Relaxed crystal structures

ScZrTcRu (F-43m), relaxed in r2SCAN:
{"group": "F-43m", "cell": {"a": 6.474}, "sites": [["Sc", "4a", 0, 0, 0], ["Zr", "4b", 0.5, 0.5, 0.5], ["Ru", "4c", 0.25, 0.25, 0.25], ["Tc", "4d", 0.75, 0.75, 0.75]]}

ScZrTcRu (F-43m), relaxed in PBEsol:
{"group": "F-43m", "cell": {"a": 6.418}, "sites": [["Sc", "4a", 0, 0, 0], ["Zr", "4b", 0.5, 0.5, 0.5], ["Ru", "4c", 0.25, 0.25, 0.25], ["Tc", "4d", 0.75, 0.75, 0.75]]}

ScZr2Bi (P42/mmc), relaxed in r2SCAN:
{"group": "P4_2/mmc", "cell": {"a": 5.674, "c": 5.758}, "sites": [["Sc", "2e", 0, 0, 0.25], ["Zr", "4k", 0.2514, 0.5, 0.5], ["Bi", "2c", 0, 0.5, 0]]}
